Relaxed point defects in Zn2Ti3O8 (P63mc)

Each is one defect in a periodic cell, named by the atoms that it adds and removes. Nearby atoms may have rearranged, and its site needn't be the most stable one. Unless it was free, the lattice is the bulk crystal's, which may come from another functional.

One interstitial Co atom (CoO48Ti18Zn12, charge +3), loosely relaxed in r2SCAN:
79
Lattice="-8.8744 -5.1236 0 0 -10.2472 0 -5.9162 0 9.3368" pbc="T T T"
Zn -2.942 -11.944 -0.001
Zn -5.904 -6.734 0.007
O -7.546 -7.694 0.449
O -4.276 -7.699 0.447
O -7.275 -12.827 0.481
O -8.896 -10.02 0.462
O -2.942 -10.041 0.46
O -1.656 -7.722 0.505
O -5.921 -4.856 0.495
O -4.59 -2.596 0.489
O -1.316 -2.613 0.511
O -5.922 -10.16 0.559
O -8.836 -5.085 0.679
O -3.003 -5.083 0.683
Ti -5.959 -11.917 1.445
Ti -7.423 -9.298 1.415
Ti -4.382 -9.35 1.416
Ti -1.383 -9.31 1.659
Ti -8.931 -6.75 1.675
Ti -2.956 -6.746 1.688
Ti -7.394 -4.309 1.701
Ti -4.434 -4.274 1.694
Ti -1.561 -4.225 1.688
O -8.852 -13.65 2.594
O -10.399 -11.032 2.589
O -7.326 -10.97 2.57
O -4.514 -10.969 2.566
O -8.862 -8.504 2.641
O -2.975 -8.506 2.637
O -5.923 -8.434 2.591
O -7.347 -5.96 2.625
O -4.496 -5.958 2.623
O -10.317 -5.896 2.578
O -2.982 -3.401 2.597
O -5.924 -3.324 2.658
Zn -8.838 -11.865 3.626
Zn -5.919 -10.076 3.623
Zn -3 -1.614 3.624
Co -5.918 -6.803 3.728
Zn -8.867 -8.467 4.648
Zn -2.968 -8.465 4.643
Zn -5.916 -3.357 4.66
O -7.163 -7.541 5.015
O -4.674 -7.544 5.024
O -5.91 -5.321 4.984
O -10.189 -12.652 5.127
O -10.533 -7.548 5.12
O -7.512 -12.601 5.188
O -8.846 -10.344 5.197
O -11.866 -5.223 5.178
O -8.896 -5.045 5.214
O -4.325 -2.359 5.199
O -11.817 -10.176 5.252
O -5.917 -10.206 5.423
Ti -10.34 -5.858 6.231
Ti -7.46 -5.889 6.217
Ti -8.881 -3.396 6.224
Ti -10.403 -11.014 6.267
Ti -11.793 -8.517 6.256
Ti -4.401 -5.864 6.256
Ti -7.421 -11.032 6.429
Ti -5.891 -8.481 6.424
Ti -4.457 -0.839 6.439
O -8.848 -6.748 7.119
O -7.404 -4.253 7.134
O -11.872 -11.881 7.159
O -13.324 -9.363 7.155
O -10.418 -9.363 7.242
O -10.278 -4.242 7.216
O -13.343 -14.444 7.266
O -8.901 -11.912 7.345
O -7.353 -9.3 7.265
O -11.803 -6.773 7.343
O -5.926 -6.74 7.295
O -5.935 -1.564 7.351
Zn -8.883 -8.414 8.244
Zn -5.971 -3.378 8.248
Zn -11.781 -13.626 8.257
Zn -5.963 -6.782 9.306

One interstitial Co atom (CoO48Ti18Zn12, charge +1, atomic moments summing to 2 μB), loosely relaxed in r2SCAN:
79
Lattice="-8.8744 -5.1236 0 0 -10.2472 0 -5.9162 0 9.3368" pbc="T T T"
Zn -5.904 -6.877 0.023
O -7.272 -12.885 0.458
O -8.886 -10.05 0.47
O -2.958 -10.088 0.512
O -7.56 -7.763 0.51
O -4.27 -7.799 0.494
O -1.618 -7.79 0.516
O -5.922 -4.978 0.474
O -4.624 -2.663 0.495
O -1.341 -2.647 0.499
O -5.916 -10.265 0.627
O -8.908 -5.145 0.584
O -2.973 -5.121 0.628
Ti -7.439 -4.29 1.386
Ti -7.366 -9.431 1.604
Ti -4.475 -9.422 1.636
Ti -2.959 -6.79 1.618
Ti -1.527 -4.283 1.626
Ti -5.906 -11.923 1.678
Ti -1.469 -9.424 1.658
Ti -8.887 -6.816 1.654
Ti -4.407 -4.286 1.668
O -8.861 -13.751 2.613
O -10.4 -11.074 2.558
O -7.371 -11.085 2.556
O -4.488 -11.096 2.587
O -5.924 -8.603 2.559
O -10.309 -5.959 2.596
O -4.404 -5.966 2.563
O -7.465 -5.931 2.61
O -2.977 -3.462 2.578
O -2.962 -8.551 2.678
O -8.885 -8.547 2.669
O -5.961 -3.442 2.668
Zn -8.901 -11.913 3.601
Zn -5.895 -6.884 3.596
Zn -2.92 -1.686 3.658
Co -7.708 -4.458 4.018
Zn -11.838 -13.661 4.68
Zn -8.871 -8.545 4.672
Zn -5.729 -3.295 4.739
O -8.862 -10.441 5.142
O -4.605 -7.581 5.139
O -5.962 -5.255 5.096
O -7.538 -2.534 5.099
O -10.198 -12.724 5.16
O -10.484 -7.601 5.201
O -7.244 -7.588 5.159
O -11.826 -5.278 5.212
O -4.174 -2.403 5.16
O -11.819 -10.225 5.281
O -5.892 -10.24 5.292
O -8.971 -5.179 5.29
Ti -10.395 -11.087 6.276
Ti -7.35 -11.073 6.289
Ti -11.775 -8.571 6.331
Ti -5.912 -8.573 6.281
Ti -7.441 -5.988 6.327
Ti -4.41 -5.923 6.271
Ti -8.888 -3.442 6.327
Ti -4.446 -0.793 6.339
Ti -10.324 -5.956 6.387
O -11.858 -11.884 7.21
O -13.295 -9.394 7.199
O -7.356 -9.432 7.221
O -7.449 -4.3 7.217
O -5.918 -1.684 7.205
O -13.355 -14.509 7.263
O -8.873 -11.953 7.329
O -10.378 -9.437 7.255
O -8.868 -6.791 7.302
O -5.917 -6.821 7.322
O -10.307 -4.284 7.296
O -11.836 -6.836 7.378
Zn -11.802 -13.606 8.262
Zn -8.851 -8.565 8.308
Zn -5.934 -3.407 8.285
Zn -8.898 -11.967 9.33
Zn -5.948 -6.802 9.31

One interstitial Co atom (CoO48Ti18Zn12, charge -1), loosely relaxed in r2SCAN:
79
Lattice="-8.8744 -5.1236 0 0 -10.2472 0 -5.9162 0 9.3368" pbc="T T T"
O -7.232 -12.882 0.444
O -2.972 -10.072 0.444
O -7.538 -7.795 0.436
O -1.634 -7.764 0.447
O -5.895 -4.949 0.442
O -1.336 -2.673 0.438
O -8.871 -10.075 0.455
O -4.282 -7.778 0.454
O -8.874 -5.124 0.507
O -4.585 -2.652 0.459
O -5.912 -10.253 0.584
O -2.955 -5.13 0.581
Ti -5.927 -11.921 1.595
Ti -7.354 -9.402 1.59
Ti -4.451 -9.43 1.593
Ti -1.415 -9.432 1.606
Ti -8.872 -6.774 1.587
Ti -2.935 -6.798 1.593
Ti -7.445 -4.306 1.596
Ti -4.407 -4.304 1.591
Ti -1.516 -4.279 1.591
O -10.397 -11.071 2.543
O -7.34 -11.067 2.546
O -4.489 -11.081 2.545
O -5.905 -8.603 2.538
O -7.313 -6.029 2.538
O -4.376 -5.958 2.541
O -2.961 -3.482 2.546
O -8.87 -13.593 2.566
O -8.872 -8.562 2.632
O -2.966 -8.536 2.64
O -10.418 -6.024 2.558
O -5.897 -3.414 2.635
Co -8.839 -5.159 3.33
Zn -8.87 -11.869 3.612
Zn -5.828 -6.883 3.604
Zn -3.032 -1.757 3.611
Zn -8.878 -8.527 4.621
Zn -2.949 -8.537 4.63
Zn -5.922 -3.405 4.623
O -7.553 -12.715 5.146
O -8.878 -10.411 5.135
O -10.507 -7.589 5.148
O -7.242 -7.591 5.134
O -4.583 -7.593 5.134
O -5.914 -5.291 5.136
O -4.288 -2.467 5.136
O -10.202 -12.713 5.155
O -11.83 -5.293 5.152
O -8.902 -5.093 5.238
O -11.833 -10.241 5.264
O -5.916 -10.239 5.265
Ti -10.402 -11.085 6.282
Ti -7.356 -11.082 6.271
Ti -11.819 -8.58 6.278
Ti -5.93 -8.573 6.28
Ti -10.336 -5.954 6.32
Ti -7.43 -5.952 6.276
Ti -4.412 -5.939 6.28
Ti -8.879 -3.435 6.33
Ti -4.47 -0.816 6.281
O -13.357 -14.529 7.211
O -11.839 -11.901 7.219
O -13.275 -9.409 7.21
O -10.397 -9.409 7.217
O -7.36 -9.406 7.202
O -8.871 -6.778 7.22
O -7.436 -4.293 7.227
O -5.92 -1.655 7.207
O -8.878 -11.935 7.321
O -11.842 -6.829 7.32
O -5.917 -6.822 7.311
O -10.308 -4.288 7.253
Zn -11.845 -13.656 8.289
Zn -8.867 -8.537 8.283
Zn -5.913 -3.408 8.277
Zn -11.828 -6.835 9.333
Zn -5.913 -6.831 9.323
Zn -8.872 -1.707 9.333

One interstitial Co atom (CoO48Ti18Zn12, atomic moments summing to 1.1 μB), loosely relaxed in r2SCAN:
79
Lattice="-8.8744 -5.1236 0 0 -10.2472 0 -5.9162 0 9.3368" pbc="T T T"
Zn -5.895 -6.848 0.026
O -7.238 -12.865 0.464
O -8.866 -10.051 0.47
O -2.95 -10.073 0.492
O -7.538 -7.758 0.505
O -4.261 -7.78 0.496
O -1.603 -7.777 0.514
O -5.888 -4.962 0.492
O -4.594 -2.647 0.472
O -1.321 -2.649 0.475
O -5.902 -10.239 0.614
O -8.889 -5.124 0.597
O -2.944 -5.118 0.621
Ti -7.404 -4.275 1.502
Ti -5.89 -11.91 1.638
Ti -7.357 -9.424 1.619
Ti -4.471 -9.415 1.639
Ti -1.452 -9.426 1.624
Ti -8.873 -6.796 1.606
Ti -2.949 -6.786 1.631
Ti -4.383 -4.275 1.636
Ti -1.512 -4.281 1.634
O -8.877 -13.733 2.631
O -10.385 -11.067 2.569
O -7.351 -11.072 2.562
O -4.457 -11.077 2.577
O -5.912 -8.594 2.569
O -10.302 -5.956 2.581
O -7.458 -5.968 2.632
O -4.38 -5.953 2.57
O -2.943 -3.443 2.569
O -8.874 -8.551 2.665
O -2.959 -8.543 2.674
O -5.883 -3.397 2.663
Zn -8.889 -11.897 3.603
Zn -5.871 -6.886 3.601
Zn -2.912 -1.677 3.655
Co -7.756 -4.496 4.019
Zn -8.891 -8.551 4.661
Zn -2.976 -8.544 4.671
Zn -5.745 -3.308 4.701
O -8.877 -10.446 5.142
O -4.617 -7.59 5.139
O -5.971 -5.257 5.079
O -7.541 -2.534 5.083
O -10.209 -12.736 5.175
O -10.499 -7.609 5.204
O -7.266 -7.594 5.175
O -11.844 -5.283 5.215
O -4.194 -2.413 5.159
O -11.832 -10.234 5.278
O -5.908 -10.249 5.287
O -9.005 -5.195 5.278
Ti -10.418 -11.096 6.293
Ti -7.37 -11.104 6.28
Ti -11.791 -8.582 6.312
Ti -5.941 -8.591 6.295
Ti -7.464 -5.985 6.322
Ti -4.438 -5.933 6.267
Ti -8.903 -3.464 6.325
Ti -4.466 -0.8 6.322
Ti -10.326 -5.952 6.419
O -11.875 -11.891 7.216
O -13.311 -9.406 7.194
O -7.372 -9.441 7.225
O -7.46 -4.307 7.226
O -5.934 -1.694 7.207
O -13.379 -14.525 7.268
O -8.887 -11.955 7.331
O -10.4 -9.442 7.259
O -8.893 -6.807 7.321
O -5.924 -6.832 7.326
O -10.341 -4.29 7.317
O -11.851 -6.841 7.376
Zn -11.844 -13.621 8.282
Zn -8.865 -8.566 8.306
Zn -5.932 -3.425 8.277
Zn -5.918 -6.807 9.319
Zn -8.872 -1.71 9.331

One interstitial Co atom (CoO48Ti18Zn12, charge +2, atomic moments summing to 3 μB), loosely relaxed in r2SCAN:
79
Lattice="-8.8744 -5.1236 0 0 -10.2472 0 -5.9162 0 9.3368" pbc="T T T"
O -4.285 -7.698 0.449
O -7.278 -12.826 0.461
O -5.921 -10.181 0.523
O -8.893 -10.017 0.452
O -2.949 -10.04 0.457
O -7.539 -7.686 0.454
O -1.657 -7.727 0.485
O -5.918 -4.856 0.488
O -4.588 -2.589 0.458
O -1.316 -2.611 0.488
O -8.869 -5.068 0.643
O -2.973 -5.067 0.65
Ti -5.949 -11.915 1.418
Ti -7.407 -9.297 1.413
Ti -4.403 -9.345 1.412
Ti -1.405 -9.312 1.648
Ti -8.931 -6.725 1.662
Ti -2.935 -6.729 1.67
Ti -7.416 -4.281 1.663
Ti -4.417 -4.258 1.667
Ti -1.543 -4.207 1.661
O -7.333 -10.993 2.549
O -4.507 -10.997 2.547
O -5.921 -8.539 2.537
O -8.868 -13.638 2.574
O -10.386 -11.022 2.572
O -8.856 -8.494 2.637
O -2.981 -8.5 2.635
O -10.328 -5.891 2.573
O -7.429 -5.913 2.575
O -4.413 -5.908 2.577
O -2.969 -3.389 2.576
O -5.924 -3.321 2.637
Zn -8.844 -11.867 3.633
Zn -5.918 -10.16 3.625
Co -5.916 -6.803 3.638
Zn -2.995 -1.623 3.635
Zn -8.876 -8.475 4.66
Zn -2.956 -8.474 4.659
Zn -5.918 -3.348 4.661
O -10.192 -12.64 5.125
O -10.53 -7.537 5.123
O -5.909 -5.255 5.095
O -7.522 -12.608 5.177
O -8.836 -10.35 5.197
O -7.214 -7.575 5.154
O -4.617 -7.578 5.167
O -11.881 -5.231 5.18
O -8.885 -5.056 5.222
O -4.319 -2.368 5.194
O -11.829 -10.181 5.26
O -5.918 -10.194 5.429
Ti -10.332 -5.871 6.241
Ti -7.453 -5.908 6.217
Ti -8.858 -3.402 6.24
Ti -10.414 -11.034 6.278
Ti -11.81 -8.527 6.275
Ti -4.415 -5.867 6.257
Ti -7.426 -11.016 6.439
Ti -5.883 -8.472 6.44
Ti -4.455 -0.831 6.444
O -11.848 -11.853 7.206
O -13.288 -9.352 7.202
O -10.402 -9.353 7.226
O -8.878 -6.712 7.173
O -10.295 -4.23 7.195
O -7.443 -4.247 7.174
O -13.355 -14.488 7.318
O -8.902 -11.911 7.344
O -7.345 -9.337 7.31
O -11.805 -6.775 7.344
O -5.926 -6.74 7.33
O -5.936 -1.586 7.33
Zn -11.784 -13.624 8.238
Zn -8.878 -8.414 8.234
Zn -5.973 -3.39 8.236
Zn -8.852 -11.934 9.329
Zn -5.968 -6.775 9.319
Zn -11.819 -6.726 9.328

One interstitial Co atom (CoO48Ti18Zn12, charge +4, atomic moments summing to 1 μB), loosely relaxed in r2SCAN:
79
Lattice="-8.8744 -5.1236 0 0 -10.2472 0 -5.9162 0 9.3368" pbc="T T T"
Zn -5.904 -6.742 0.007
O -7.277 -12.837 0.492
O -8.903 -10.031 0.463
O -2.934 -10.049 0.459
O -7.547 -7.696 0.459
O -4.276 -7.704 0.451
O -1.654 -7.726 0.506
O -5.92 -4.864 0.509
O -4.588 -2.606 0.5
O -1.319 -2.62 0.518
O -5.924 -10.159 0.568
O -8.822 -5.095 0.692
O -3.015 -5.093 0.699
Ti -4.364 -9.361 1.403
Ti -7.444 -9.31 1.408
Ti -5.959 -11.909 1.454
Ti -1.376 -9.324 1.671
Ti -8.941 -6.767 1.663
Ti -2.939 -6.768 1.668
Ti -7.387 -4.291 1.69
Ti -4.437 -4.252 1.687
Ti -1.569 -4.235 1.7
O -8.845 -13.654 2.596
O -10.406 -11.043 2.59
O -7.322 -10.964 2.573
O -4.514 -10.965 2.566
O -8.867 -8.511 2.641
O -2.97 -8.515 2.633
O -5.924 -8.41 2.618
O -4.533 -5.985 2.649
O -10.311 -5.904 2.583
O -2.989 -3.408 2.606
O -7.308 -5.979 2.651
O -5.923 -3.321 2.663
Zn -8.838 -11.863 3.629
Zn -5.912 -10.072 3.624
Zn -3 -1.613 3.634
Co -5.915 -6.79 3.698
Zn -8.874 -8.465 4.645
Zn -2.96 -8.466 4.634
Zn -5.917 -3.344 4.662
O -7.151 -7.525 4.98
O -4.682 -7.531 4.992
O -5.91 -5.323 4.961
O -10.19 -12.649 5.123
O -10.534 -7.544 5.121
O -7.512 -12.591 5.186
O -8.849 -10.337 5.196
O -11.868 -5.216 5.182
O -8.9 -5.036 5.215
O -4.329 -2.351 5.204
O -11.816 -10.168 5.253
O -5.917 -10.205 5.424
Ti -10.344 -5.851 6.23
Ti -7.47 -5.873 6.228
Ti -8.891 -3.388 6.22
Ti -10.397 -11.007 6.261
Ti -11.79 -8.511 6.259
Ti -4.387 -5.853 6.269
Ti -7.422 -11.039 6.429
Ti -5.892 -8.494 6.432
Ti -4.457 -0.842 6.444
O -8.841 -6.751 7.111
O -7.399 -4.246 7.128
O -11.878 -11.885 7.153
O -13.332 -9.359 7.154
O -10.422 -9.362 7.244
O -10.275 -4.238 7.221
O -13.343 -14.433 7.268
O -8.905 -11.907 7.345
O -7.355 -9.29 7.259
O -11.801 -6.768 7.347
O -5.926 -6.737 7.275
O -5.937 -1.556 7.358
Zn -8.889 -8.415 8.232
Zn -5.973 -3.373 8.244
Zn -11.776 -13.625 8.254
Zn -5.961 -6.792 9.284
Zn -8.858 -1.704 9.326

One interstitial Fe atom (FeO48Ti18Zn12, charge +2, atomic moments summing to 3.9 μB), relaxed in r2SCAN:
79
Lattice="-8.8744 -5.1236 0 0 -10.2472 0 -5.9162 0 9.3368" pbc="T T T"
Zn -0.034 -6.812 0.005
Zn -2.999 -1.727 0.037
O -7.27 -12.882 0.428
O -5.914 -4.986 0.431
O -8.895 -10.063 0.483
O -2.971 -10.092 0.501
O -7.56 -7.77 0.5
O -4.289 -7.809 0.477
O -1.637 -7.793 0.492
O -4.632 -2.673 0.511
O -1.353 -2.652 0.51
O -5.939 -10.275 0.631
O -8.935 -5.166 0.568
O -2.99 -5.13 0.631
Ti -7.432 -4.299 1.327
Ti -7.374 -9.446 1.617
Ti -4.505 -9.427 1.618
Ti -1.489 -9.434 1.631
Ti -8.907 -6.822 1.646
Ti -2.983 -6.795 1.601
Ti -1.55 -4.308 1.626
Ti -5.922 -11.944 1.711
Ti -4.436 -4.298 1.706
O -8.88 -13.753 2.599
O -10.422 -11.094 2.56
O -7.389 -11.098 2.571
O -4.497 -11.092 2.579
O -5.938 -8.611 2.567
O -10.319 -5.959 2.591
O -4.426 -5.985 2.565
O -7.473 -5.945 2.603
O -6.007 -3.474 2.634
O -2.983 -3.482 2.584
O -8.894 -8.553 2.665
O -2.975 -8.555 2.663
Zn -8.926 -11.918 3.596
Zn -5.906 -6.899 3.594
Zn -2.959 -1.71 3.586
Fe -7.564 -4.366 3.857
Zn -8.837 -8.539 4.641
Zn -2.941 -8.5 4.64
O -8.835 -10.439 5.143
O -4.591 -7.554 5.139
O -6.051 -5.247 5.088
O -7.572 -2.614 5.098
O -4.155 -2.383 5.112
O -10.187 -12.714 5.193
O -10.457 -7.584 5.16
O -7.237 -7.586 5.196
O -11.8 -5.252 5.173
O -11.798 -10.242 5.265
O -5.899 -10.213 5.281
O -8.859 -5.12 5.284
Zn -5.755 -3.322 5.445
Ti -10.379 -11.076 6.263
Ti -7.353 -11.02 6.287
Ti -5.889 -8.567 6.276
Ti -11.747 -8.548 6.28
Ti -4.366 -5.952 6.265
Ti -10.313 -5.938 6.261
Ti -4.415 -0.782 6.292
Ti -7.43 -6.016 6.433
Ti -8.887 -3.419 6.442
O -13.343 -9.345 7.1
O -5.901 -1.741 7.118
O -13.327 -14.51 7.235
O -11.851 -11.857 7.228
O -10.369 -9.409 7.225
O -7.332 -9.435 7.241
O -8.851 -11.938 7.347
O -11.811 -6.821 7.32
O -8.888 -6.777 7.272
O -5.89 -6.807 7.331
O -10.301 -4.298 7.265
O -7.428 -4.291 7.281
Zn -11.793 -13.611 8.281
Zn -8.871 -8.565 8.316
Zn -5.912 -3.395 8.373
Zn -11.826 -6.878 9.315

One interstitial Fe atom (FeO48Ti18Zn12, charge +4, atomic moments summing to 3.9 μB), loosely relaxed in r2SCAN:
79
Lattice="-8.8744 -5.1236 0 0 -10.2472 0 -5.9162 0 9.3368" pbc="T T T"
Zn -3.032 -1.747 0.022
O -7.296 -12.867 0.387
O -5.91 -5.031 0.409
O -2.959 -10.112 0.506
O -8.9 -10.034 0.482
O -4.265 -7.822 0.486
O -1.593 -7.805 0.548
O -7.558 -7.735 0.537
O -4.643 -2.692 0.496
O -1.365 -2.633 0.523
O -5.941 -10.255 0.641
O -8.94 -5.177 0.552
O -2.972 -5.147 0.652
Ti -7.409 -4.284 1.156
Ti -1.543 -9.474 1.578
Ti -7.384 -9.444 1.625
Ti -8.971 -6.851 1.613
Ti -2.985 -6.804 1.633
Ti -5.92 -11.947 1.713
Ti -4.535 -9.414 1.657
Ti -4.435 -4.297 1.723
Ti -1.551 -4.34 1.662
O -10.403 -11.099 2.592
O -7.396 -11.1 2.561
O -4.508 -11.101 2.579
O -5.94 -8.597 2.592
O -10.311 -5.956 2.604
O -4.424 -5.994 2.575
O -6.043 -3.496 2.559
O -2.992 -3.487 2.59
O -8.761 -13.842 2.668
O -2.961 -8.574 2.667
O -8.891 -8.538 2.675
O -7.491 -5.812 2.674
Zn -8.891 -11.924 3.601
Zn -5.896 -6.885 3.605
Zn -2.96 -1.708 3.575
Fe -7.646 -4.424 3.879
Zn -11.787 -13.619 4.632
Zn -8.808 -8.533 4.641
O -6.257 -5.179 4.923
O -7.609 -2.854 4.918
O -10.451 -7.595 5.147
O -4.167 -2.388 5.095
O -10.169 -12.707 5.198
O -8.755 -10.444 5.176
O -7.215 -7.586 5.211
O -4.554 -7.509 5.169
O -11.807 -5.249 5.173
O -11.777 -10.273 5.274
O -5.913 -10.183 5.323
O -8.897 -5.151 5.277
Zn -5.767 -3.328 5.52
Ti -10.31 -11.035 6.228
Ti -11.756 -8.553 6.23
Ti -5.828 -8.529 6.269
Ti -10.342 -5.977 6.26
Ti -4.41 -0.784 6.26
Ti -7.341 -10.909 6.438
Ti -7.449 -6.026 6.436
Ti -4.26 -6.003 6.382
Ti -8.917 -3.436 6.436
O -4.497 -4.234 7.057
O -5.924 -1.772 7.088
O -13.297 -14.507 7.236
O -10.355 -9.393 7.199
O -7.417 -4.285 7.243
O -8.811 -11.947 7.33
O -11.767 -11.84 7.294
O -7.287 -9.365 7.338
O -11.822 -6.843 7.305
O -8.892 -6.769 7.284
O -5.871 -6.763 7.315
O -10.284 -4.324 7.266
Zn -11.739 -13.627 8.255
Zn -8.905 -8.528 8.326
Zn -5.919 -3.404 8.379
Zn -11.808 -6.926 9.286
Zn -5.974 -6.775 9.327

One interstitial Fe atom (FeO48Ti18Zn12, atomic moments summing to 2.1 μB), loosely relaxed in r2SCAN:
79
Lattice="-8.8744 -5.1236 0 0 -10.2472 0 -5.9162 0 9.3368" pbc="T T T"
Zn -5.892 -6.859 0.007
O -7.242 -12.863 0.434
O -2.947 -10.081 0.492
O -8.873 -10.048 0.456
O -7.538 -7.761 0.496
O -4.264 -7.79 0.49
O -1.607 -7.777 0.506
O -5.89 -4.969 0.472
O -4.599 -2.648 0.465
O -1.325 -2.642 0.472
O -5.901 -10.24 0.605
O -8.903 -5.125 0.571
O -2.947 -5.116 0.61
Ti -7.417 -4.284 1.425
Ti -5.894 -11.915 1.633
Ti -7.36 -9.428 1.597
Ti -4.475 -9.418 1.638
Ti -1.465 -9.428 1.616
Ti -8.878 -6.808 1.601
Ti -2.954 -6.785 1.608
Ti -4.389 -4.275 1.63
Ti -1.517 -4.281 1.627
O -7.361 -11.079 2.542
O -8.86 -13.74 2.62
O -10.392 -11.066 2.557
O -4.464 -11.083 2.572
O -5.918 -8.6 2.559
O -4.388 -5.956 2.554
O -10.289 -5.949 2.589
O -7.458 -5.947 2.627
O -5.897 -3.404 2.639
O -2.952 -3.444 2.56
O -8.875 -8.55 2.654
O -2.956 -8.545 2.665
Zn -8.897 -11.892 3.59
Zn -5.866 -6.894 3.591
Zn -2.895 -1.67 3.653
Fe -7.74 -4.49 4.001
Zn -8.875 -8.558 4.656
Zn -2.974 -8.537 4.667
Zn -5.696 -3.278 4.671
O -5.978 -5.22 5.044
O -7.514 -2.566 5.046
O -8.865 -10.456 5.121
O -4.616 -7.579 5.121
O -4.161 -2.398 5.142
O -10.2 -12.736 5.155
O -10.482 -7.614 5.195
O -7.256 -7.589 5.157
O -11.838 -5.274 5.204
O -11.823 -10.224 5.263
O -5.895 -10.249 5.273
O -9.003 -5.199 5.266
Ti -4.443 -5.923 6.243
Ti -10.416 -11.091 6.273
Ti -7.358 -11.123 6.257
Ti -11.777 -8.575 6.309
Ti -5.943 -8.597 6.28
Ti -7.463 -5.992 6.333
Ti -8.916 -3.463 6.332
Ti -4.444 -0.788 6.319
Ti -10.307 -5.954 6.411
O -11.872 -11.887 7.192
O -13.307 -9.401 7.179
O -7.367 -9.449 7.206
O -7.456 -4.304 7.213
O -5.925 -1.7 7.187
O -13.373 -14.518 7.257
O -8.886 -11.94 7.323
O -10.39 -9.445 7.251
O -8.894 -6.816 7.337
O -5.911 -6.842 7.315
O -10.346 -4.296 7.329
O -11.853 -6.845 7.369
Zn -11.832 -13.606 8.257
Zn -8.856 -8.578 8.293
Zn -5.934 -3.423 8.26
Zn -8.879 -11.961 9.313
Zn -5.929 -6.802 9.298

One interstitial Fe atom (FeO48Ti18Zn12, charge -2, atomic moments summing to 2.1 μB), loosely relaxed in r2SCAN:
79
Lattice="-8.8744 -5.1236 0 0 -10.2472 0 -5.9162 0 9.3368" pbc="T T T"
O -7.233 -12.873 0.44
O -8.871 -10.059 0.457
O -2.953 -10.072 0.477
O -7.535 -7.766 0.493
O -4.276 -7.789 0.475
O -1.608 -7.771 0.499
O -5.889 -4.962 0.456
O -4.586 -2.638 0.465
O -1.324 -2.646 0.45
O -5.911 -10.248 0.602
O -8.906 -5.134 0.583
O -2.964 -5.116 0.598
Ti -7.407 -4.292 1.479
Ti -5.886 -11.907 1.623
Ti -7.354 -9.425 1.608
Ti -4.465 -9.411 1.629
Ti -1.449 -9.422 1.613
Ti -8.886 -6.812 1.599
Ti -2.949 -6.782 1.608
Ti -4.381 -4.279 1.615
Ti -1.512 -4.286 1.619
O -8.876 -13.718 2.619
O -10.398 -11.068 2.583
O -7.353 -11.083 2.552
O -4.46 -11.079 2.584
O -5.913 -8.602 2.573
O -10.296 -5.952 2.585
O -7.438 -5.961 2.616
O -4.391 -5.953 2.555
O -5.887 -3.402 2.638
O -2.948 -3.445 2.568
O -8.861 -8.552 2.656
O -2.953 -8.543 2.663
Zn -8.902 -11.88 3.596
Zn -5.863 -6.894 3.592
Zn -2.908 -1.675 3.647
Fe -7.758 -4.488 3.988
Zn -8.877 -8.558 4.652
Zn -2.978 -8.537 4.66
Zn -5.715 -3.289 4.658
O -5.96 -5.23 5.041
O -7.514 -2.543 5.047
O -10.213 -12.726 5.142
O -8.868 -10.447 5.127
O -7.252 -7.603 5.142
O -4.613 -7.584 5.121
O -4.176 -2.407 5.136
O -10.484 -7.616 5.179
O -11.841 -5.273 5.189
O -9 -5.196 5.249
O -5.897 -10.254 5.28
O -11.831 -10.228 5.268
Ti -10.424 -11.119 6.284
Ti -7.369 -11.138 6.266
Ti -11.775 -8.585 6.297
Ti -5.972 -8.586 6.29
Ti -7.449 -5.972 6.316
Ti -4.468 -5.926 6.252
Ti -8.892 -3.462 6.315
Ti -4.449 -0.778 6.312
Ti -10.3 -5.949 6.41
O -11.866 -11.896 7.21
O -13.301 -9.398 7.191
O -7.369 -9.44 7.228
O -7.444 -4.296 7.249
O -5.916 -1.694 7.201
O -13.37 -14.529 7.265
O -8.892 -11.927 7.334
O -10.399 -9.437 7.252
O -5.898 -6.851 7.334
O -8.898 -6.811 7.336
O -10.343 -4.298 7.325
O -11.85 -6.845 7.356
Zn -11.84 -13.621 8.261
Zn -8.875 -8.571 8.283
Zn -5.927 -3.425 8.262
Zn -8.867 -11.952 9.315
Zn -11.813 -6.85 9.328
Zn -5.917 -6.812 9.311
